Relaxed surfaces of GeAs2Se4 (P42/m)

Miller indices refer to the conventional cell with roughly a = 5.8 Å, c = 12.4 Å. A slab's termination, or an adsorbate's site, needn't be the most stable one. Unless it was free, the lattice is the bulk crystal's, which may come from another functional.

A (100) slab (8 As, 4 Ge and 16 Se atoms), relaxed in r2SCAN+rVV10 with the first 10 atoms held:
28
Lattice="5.7126 0 0 0 12.5421 0 0 0 22.8924" pbc="T T F"
Se 1.362 1.804 10.008
Se 4.294 4.467 9.952
Se 4.294 8.075 9.952
Se 1.362 10.738 10.008
As 0.145 6.271 10.23
As 5.568 6.271 12.663
Se 4.35 1.804 12.884
Se 1.418 4.467 12.94
Se 1.418 8.075 12.94
Se 4.35 10.738 12.884
Se 4.37 1.801 7.171
Se 1.371 4.461 7.184
Se 1.371 8.081 7.184
Se 4.37 10.741 7.171
As 5.581 6.271 7.638
As 1.639 0 8.455
Ge 0.019 3.123 8.581
Ge 0.019 9.419 8.581
As 4.08 0 8.724
As 1.633 0 14.168
Ge 5.694 3.123 14.312
Ge 5.694 9.419 14.312
As 4.073 0 14.437
As 0.132 6.271 15.254
Se 1.343 1.801 15.722
Se 4.341 4.461 15.709
Se 4.341 8.081 15.709
Se 1.343 10.741 15.722

A (120) slab (16 As, 8 Ge and 32 Se atoms), relaxed in r2SCAN+rVV10 with the first 24 atoms held:
56
Lattice="12.5421 0 0 0 12.7738 0 0 0 25.2698" pbc="T T F"
Se 1.804 4.408 10.698
Se 10.738 4.408 10.698
Se 4.467 10.878 10.656
Se 8.075 10.878 10.656
Ge 3.136 2.555 11.358
Ge 9.407 2.555 11.358
Se 1.804 0.702 12.017
Se 10.738 0.702 12.017
Se 4.467 7.005 12.06
Se 8.075 7.005 12.06
As 0 3.957 12.22
As 6.271 8.527 12.51
As 6.271 1.692 12.76
As 0 6.262 13.05
Se 4.467 3.214 13.21
Se 8.075 3.214 13.21
Se 1.804 9.517 13.253
Se 10.738 9.517 13.253
Ge 3.136 7.664 13.912
Ge 9.407 7.664 13.912
Se 1.804 5.811 14.572
Se 10.738 5.811 14.572
Se 4.467 12.115 14.614
Se 8.075 12.115 14.614
Se 4.452 9.462 7.005
Se 8.09 9.462 7.005
As 6.271 10.882 7.691
Se 1.81 11.962 8.117
Se 10.732 11.962 8.117
As 0 9.078 8.19
Ge 3.118 10.13 8.854
Ge 9.424 10.13 8.854
Se 4.462 1.958 9.498
Se 8.08 1.958 9.498
Se 1.803 8.247 9.483
Se 10.739 8.247 9.483
As 0 11.469 9.61
As 6.271 9.573 9.769
As 0 1.119 10.508
As 6.271 3.052 10.632
As 6.271 7.167 14.637
As 0 9.1 14.762
As 6.271 0.646 15.501
As 0 11.524 15.66
Se 1.803 1.972 15.787
Se 10.739 1.972 15.787
Se 4.462 8.261 15.772
Se 8.08 8.261 15.772
Ge 3.118 0.089 16.416
Ge 9.424 0.089 16.416
As 0 1.141 17.08
Se 1.81 11.031 17.153
Se 10.732 11.031 17.153
As 6.271 12.11 17.579
Se 4.452 0.757 18.265
Se 8.09 0.757 18.265

A (111) slab (12 As, 6 Ge and 24 Se atoms), relaxed in r2SCAN+rVV10 with the first 16 atoms held:
42
Lattice="8.0788 0 0 4.0394 13.1765 0 0 0 28.0715" pbc="T T F"
As 7.021 3.106 11.392
As 5.097 2.641 12.835
As 9.341 9.137 13.12
Ge 8.079 12.446 13.074
Se 2.073 0.549 13.445
Se 8.039 7.141 13.432
Se 6.006 0.524 13.52
Se 4.079 7.108 13.534
Se 8.039 10.576 14.538
Se 2.073 3.984 14.551
Se 6.006 3.959 14.627
Se 4.079 10.543 14.64
Ge 4.039 5.239 14.997
As 2.778 8.547 14.952
As 2.982 1.867 15.237
As 1.057 1.403 16.68
Se 4.79 11.881 8.091
As 8.835 3.671 9.442
Se 6.313 1.548 9.636
Se 7.899 8.378 9.654
Ge 0.243 0.259 9.804
As 4.547 10.167 9.765
Se 2.094 1.771 9.926
Se 6.082 5.214 10.698
Se 1.946 5.304 10.693
Se 7.942 11.808 10.775
Ge 8.03 6.533 11.136
As 6.642 9.834 11.092
Se 3.876 11.753 11.445
Se 8.243 5.932 16.627
Ge 4.089 11.152 16.936
As 5.476 7.851 16.979
Se 4.176 5.877 17.297
Se 10.172 12.381 17.379
Se 6.036 12.471 17.374
Se 5.985 2.737 18.146
Ge 7.835 4.249 18.268
As 7.571 7.517 18.306
Se 1.766 2.96 18.435
Se 4.219 9.307 18.418
As 7.323 0.837 18.629
Se 7.328 5.804 19.981

A (201) slab (16 As, 8 Ge and 32 Se atoms), relaxed in r2SCAN+rVV10 with the first 26 atoms held:
56
Lattice="5.7126 0 0 0 25.7264 0 0 0 26.8953" pbc="T T F"
Se 4.35 25.264 11.073
Ge 0 20.132 11.359
Se 4.294 15.013 11.59
Se 1.418 2.121 11.719
As 5.568 3.942 11.849
As 1.64 23.222 11.914
As 4.073 23.157 12.196
As 0.145 16.711 12.262
Se 4.294 18.532 12.392
Se 1.418 5.639 12.52
Ge 0 0.52 12.751
Se 1.362 21.115 13.037
Se 4.35 8.248 13.057
Se 1.362 24.634 13.839
Se 4.35 11.766 13.858
Ge 0 6.635 14.144
Se 4.294 1.516 14.375
Se 1.418 14.35 14.504
As 5.568 16.171 14.634
As 1.64 9.724 14.699
As 0.145 3.213 15.047
As 4.073 9.66 14.981
Se 4.294 5.034 15.177
Se 1.418 17.868 15.305
Ge 0 12.749 15.536
Se 1.362 7.618 15.822
Se 0.57 6.04 7.283
Se 4.339 9.551 7.287
Se 4.395 13.061 8.284
Ge 5.476 7.876 8.472
As 1.627 10.977 9.038
Se 1.431 15.578 8.97
As 4.077 10.904 9.268
As 5.606 17.252 9.729
Se 1.363 19.147 9.698
As 0.641 5.45 9.807
Se 1.384 8.823 10.014
Ge 0.052 13.956 10.004
Se 4.259 6.576 10.086
Se 4.365 21.75 10.28
Se 1.366 12.283 11.048
Se 4.346 20.599 15.847
Se 1.347 11.132 16.615
Se 1.454 0.579 16.809
Ge 5.66 18.925 16.891
Se 4.328 24.058 16.881
As 5.072 1.705 17.088
Se 4.35 13.734 17.198
As 0.107 15.63 17.166
As 1.636 21.977 17.627
Se 4.281 17.304 17.925
As 4.086 21.905 17.857
Ge 0.236 25.005 18.423
Se 1.317 19.821 18.611
Se 5.142 1.115 19.612
Se 1.373 23.33 19.608
